Relaxed structures from a DFT study of F on O's site next to N on O's site in ZnO (P63mc)

They can include metastable forms, forms that only their symmetry keeps from distorting, and reference structures, such as a clean host or a free molecule. Many lattices were held, and may come from another functional. Learned potentials proposed many of the starting structures, and made any amorphous part.

A supercell with the defect (1 F, 1 N, 34 O and 36 Zn atoms), relaxed in r2SCAN:
72
Lattice="1.6177 -8.4059 -5.2115 -1.6177 8.4059 -5.2115 9.7063 0 -5.2115" pbc="T T T"
O 8.096 -0.925 -13.656
Zn 9.702 -1.869 -13.026
Zn 8.048 0.946 -13.022
O 8.089 -4.674 -11.057
O 6.479 -1.917 -11.061
O 9.7 -1.856 -11.052
O 8.127 0.942 -11.055
O 6.505 3.762 -11.052
N 4.875 0.92 -11.003
O 8.103 6.554 -11.048
Zn 3.283 1.845 -10.641
Zn 4.857 -0.906 -10.451
Zn 6.481 -3.754 -10.403
Zn 9.685 -3.72 -10.418
Zn 1.647 -0.924 -10.447
Zn 8.059 -0.923 -10.44
Zn 6.443 1.856 -10.45
Zn 4.864 4.65 -10.449
Zn 8.105 4.687 -10.424
O 8.08 -6.544 -8.493
O 1.627 -0.931 -8.459
O 8.08 -0.937 -8.457
O 4.861 4.67 -8.463
O 3.232 -3.751 -8.431
O 6.472 -3.765 -8.434
O 9.695 -3.73 -8.444
O 4.85 -0.992 -8.431
O -0.016 1.888 -8.446
F 3.198 1.893 -8.363
O 6.513 1.899 -8.432
O 1.599 4.676 -8.444
O 8.1 4.684 -8.446
Zn 5.011 0.839 -7.863
Zn 1.61 -4.671 -7.805
Zn 4.852 -4.689 -7.818
Zn 8.093 -4.703 -7.81
Zn 3.229 -1.887 -7.808
Zn 6.487 -1.903 -7.818
Zn 9.693 -1.866 -7.811
Zn 1.454 0.853 -7.761
Zn 8.113 0.926 -7.823
Zn -0.02 3.753 -7.802
Zn 6.484 3.755 -7.816
Zn 3.234 3.924 -7.76
Zn 1.624 6.569 -7.811
Zn 4.852 6.561 -7.82
Zn 6.488 -7.492 -7.727
O 4.85 0.924 -5.912
O 3.198 -7.449 -5.821
O 1.594 -4.658 -5.831
O 4.819 -4.643 -5.825
O 3.215 -1.859 -5.836
O 6.48 -1.877 -5.843
O 1.625 0.933 -5.837
O 8.081 0.922 -5.848
O 0.009 3.732 -5.834
O 3.239 3.716 -5.838
O 1.615 6.495 -5.841
Zn 1.583 -6.524 -5.215
Zn 3.206 -3.722 -5.213
Zn 1.605 -0.938 -5.189
Zn 4.855 -0.94 -5.238
Zn 8.092 -0.94 -5.211
Zn 3.26 1.844 -5.218
Zn 0.003 1.876 -5.192
Zn 6.459 1.859 -5.24
Zn 1.618 4.655 -5.188
O 4.854 -0.946 -3.278
O 3.241 1.858 -3.257
O 1.609 -0.929 -3.219
O 0.014 1.872 -3.224
Zn 1.63 0.941 -2.602

A supercell with the defect (1 F, 1 N, 34 O and 36 Zn atoms), relaxed in HSE06:
72
Lattice="1.6177 -8.4059 -5.2115 -1.6177 8.4059 -5.2115 9.7063 0 -5.2115" pbc="T T T"
O 8.096 -0.925 -13.656
Zn 9.699 -1.872 -13.026
Zn 8.051 0.944 -13.022
O 8.09 -4.674 -11.057
O 6.479 -1.915 -11.06
O 9.699 -1.857 -11.051
O 8.128 0.941 -11.054
O 6.503 3.762 -11.05
N 4.874 0.92 -11.009
O 8.1 6.554 -11.047
Zn 3.284 1.845 -10.663
Zn 4.856 -0.904 -10.453
Zn 6.441 1.854 -10.45
Zn 6.484 -3.751 -10.405
Zn 9.685 -3.721 -10.417
Zn 1.643 -0.924 -10.445
Zn 8.059 -0.923 -10.439
Zn 4.863 4.651 -10.447
Zn 8.103 4.686 -10.425
O 8.088 -6.541 -8.493
O 1.624 -0.932 -8.455
O 8.081 -0.937 -8.454
O 4.862 4.668 -8.46
O 6.475 -3.763 -8.435
O 3.23 -3.749 -8.432
O 9.698 -3.73 -8.442
O 4.851 -0.991 -8.428
O -0.013 1.886 -8.445
F 3.199 1.889 -8.353
O 6.511 1.894 -8.428
O 1.602 4.674 -8.443
O 8.098 4.682 -8.445
Zn 5.012 0.837 -7.856
Zn 1.61 -4.67 -7.805
Zn 4.852 -4.685 -7.825
Zn 8.094 -4.701 -7.809
Zn 3.229 -1.886 -7.809
Zn 6.487 -1.902 -7.818
Zn 9.694 -1.866 -7.811
Zn 1.455 0.852 -7.759
Zn 8.114 0.927 -7.823
Zn -0.018 3.752 -7.804
Zn 6.485 3.751 -7.817
Zn 3.235 3.923 -7.758
Zn 1.621 6.568 -7.812
Zn 4.853 6.56 -7.821
Zn 6.493 -7.492 -7.735
O 4.851 0.924 -5.905
O 3.198 -7.45 -5.825
O 1.594 -4.658 -5.83
O 4.82 -4.642 -5.829
O 3.214 -1.86 -5.836
O 6.48 -1.877 -5.842
O 1.624 0.933 -5.835
O 8.084 0.923 -5.847
O 0.007 3.734 -5.834
O 3.239 3.719 -5.835
O 1.61 6.498 -5.841
Zn 1.587 -6.523 -5.214
Zn 3.208 -3.724 -5.213
Zn 1.604 -0.939 -5.191
Zn 4.854 -0.942 -5.236
Zn 8.091 -0.938 -5.212
Zn 3.258 1.846 -5.217
Zn 0.001 1.879 -5.194
Zn 6.463 1.86 -5.239
Zn 1.616 4.659 -5.19
O 4.854 -0.951 -3.276
O 3.238 1.86 -3.256
O 1.607 -0.93 -3.221
O 0.012 1.875 -3.224
Zn 1.626 0.939 -2.608

A supercell with the defect (1 F, 1 N, 34 O and 36 Zn atoms), relaxed in PBEsol:
72
Lattice="1.6177 -8.4059 -5.2115 -1.6177 8.4059 -5.2115 9.7063 0 -5.2115" pbc="T T T"
O 8.095 -0.926 -13.657
Zn 9.701 -1.872 -13.025
Zn 8.049 0.944 -13.02
O 8.089 -4.674 -11.057
O 6.478 -1.913 -11.059
O 9.7 -1.857 -11.052
O 8.125 0.942 -11.054
N 4.875 0.921 -11.009
O 6.503 3.76 -11.05
O 8.102 6.554 -11.048
Zn 3.285 1.845 -10.651
Zn 4.856 -0.9 -10.454
Zn 6.438 1.853 -10.451
Zn 6.483 -3.75 -10.403
Zn 9.685 -3.721 -10.416
Zn 1.646 -0.925 -10.446
Zn 8.061 -0.923 -10.438
Zn 4.863 4.651 -10.448
Zn 8.103 4.687 -10.423
O 8.081 -6.544 -8.491
O 1.627 -0.936 -8.459
O 8.082 -0.937 -8.456
O 4.863 4.671 -8.464
O 3.232 -3.751 -8.432
O 6.472 -3.764 -8.434
O 9.696 -3.731 -8.443
O 4.85 -0.99 -8.437
O -0.017 1.887 -8.448
F 3.201 1.89 -8.365
O 6.511 1.896 -8.435
O 1.598 4.676 -8.445
O 8.099 4.681 -8.446
Zn 5.016 0.835 -7.851
Zn 1.611 -4.672 -7.804
Zn 4.852 -4.69 -7.819
Zn 8.093 -4.703 -7.807
Zn 3.231 -1.888 -7.807
Zn 6.487 -1.902 -7.819
Zn 9.695 -1.867 -7.81
Zn 1.448 0.847 -7.759
Zn 8.114 0.926 -7.823
Zn -0.019 3.751 -7.801
Zn 6.484 3.752 -7.816
Zn 3.235 3.93 -7.759
Zn 1.624 6.568 -7.81
Zn 4.852 6.561 -7.818
Zn 6.488 -7.491 -7.73
O 4.85 0.924 -5.904
O 3.198 -7.451 -5.824
O 1.594 -4.658 -5.831
O 4.819 -4.642 -5.827
O 3.216 -1.858 -5.836
O 6.479 -1.876 -5.844
O 1.624 0.933 -5.837
O 8.082 0.923 -5.848
O 0.008 3.733 -5.834
O 3.239 3.72 -5.837
O 1.615 6.498 -5.841
Zn 1.585 -6.523 -5.215
Zn 3.207 -3.722 -5.213
Zn 1.605 -0.937 -5.19
Zn 4.855 -0.941 -5.235
Zn 8.091 -0.938 -5.211
Zn 3.257 1.847 -5.22
Zn 0.001 1.878 -5.193
Zn 6.462 1.86 -5.237
Zn 1.617 4.659 -5.189
O 4.855 -0.944 -3.276
O 3.241 1.857 -3.26
O 1.61 -0.931 -3.22
O 0.013 1.872 -3.225
Zn 1.63 0.939 -2.603

A supercell with the defect (1 F, 1 N, 34 O and 36 Zn atoms), relaxed in RPBE:
72
Lattice="1.6177 -8.4059 -5.2115 -1.6177 8.4059 -5.2115 9.7063 0 -5.2115" pbc="T T T"
O 8.098 -0.923 -13.655
Zn 9.707 -1.865 -13.025
Zn 8.045 0.949 -13.025
O 8.087 -4.676 -11.054
O 6.476 -1.923 -11.066
O 9.698 -1.851 -11.051
O 8.131 0.946 -11.056
O 6.51 3.763 -11.053
N 4.879 0.918 -10.981
O 8.105 6.56 -11.047
Zn 3.287 1.845 -10.625
Zn 1.655 -0.924 -10.451
Zn 4.857 -0.914 -10.457
Zn 6.45 1.86 -10.453
Zn 4.865 4.648 -10.455
Zn 6.479 -3.758 -10.397
Zn 9.679 -3.715 -10.415
Zn 8.052 -0.921 -10.446
Zn 8.109 4.693 -10.423
O 8.07 -6.551 -8.499
O 1.634 -0.934 -8.464
O 8.076 -0.937 -8.462
O 4.865 4.67 -8.47
O 3.235 -3.757 -8.425
O 6.469 -3.77 -8.428
O 9.692 -3.729 -8.441
O 4.846 -1.003 -8.44
O -0.02 1.893 -8.447
F 3.192 1.896 -8.375
O 6.519 1.908 -8.438
O 1.595 4.674 -8.444
O 8.102 4.686 -8.446
Zn 5.009 0.839 -7.897
Zn 1.608 -4.674 -7.804
Zn 4.852 -4.7 -7.808
Zn 8.093 -4.71 -7.812
Zn 3.227 -1.893 -7.801
Zn 6.486 -1.904 -7.818
Zn 9.689 -1.864 -7.81
Zn 1.447 0.851 -7.765
Zn 8.114 0.925 -7.825
Zn -0.023 3.756 -7.796
Zn 6.486 3.761 -7.813
Zn 3.236 3.931 -7.761
Zn 1.628 6.569 -7.818
Zn 4.851 6.561 -7.828
Zn 6.489 -7.495 -7.705
O 4.845 0.924 -5.938
O 3.197 -7.444 -5.808
O 1.588 -4.654 -5.83
O 4.815 -4.643 -5.814
O 3.212 -1.855 -5.83
O 6.48 -1.877 -5.842
O 1.63 0.936 -5.839
O 8.078 0.921 -5.85
O 0.011 3.733 -5.828
O 3.24 3.71 -5.837
O 1.618 6.489 -5.846
Zn 1.575 -6.519 -5.214
Zn 3.2 -3.72 -5.211
Zn 1.601 -0.931 -5.184
Zn 4.856 -0.931 -5.246
Zn 8.091 -0.939 -5.21
Zn 3.267 1.839 -5.217
Zn 0.009 1.877 -5.189
Zn 6.449 1.852 -5.249
Zn 1.624 4.652 -5.183
O 4.856 -0.937 -3.282
O 3.251 1.849 -3.256
O 1.607 -0.928 -3.213
O 0.02 1.868 -3.22
Zn 1.637 0.941 -2.589
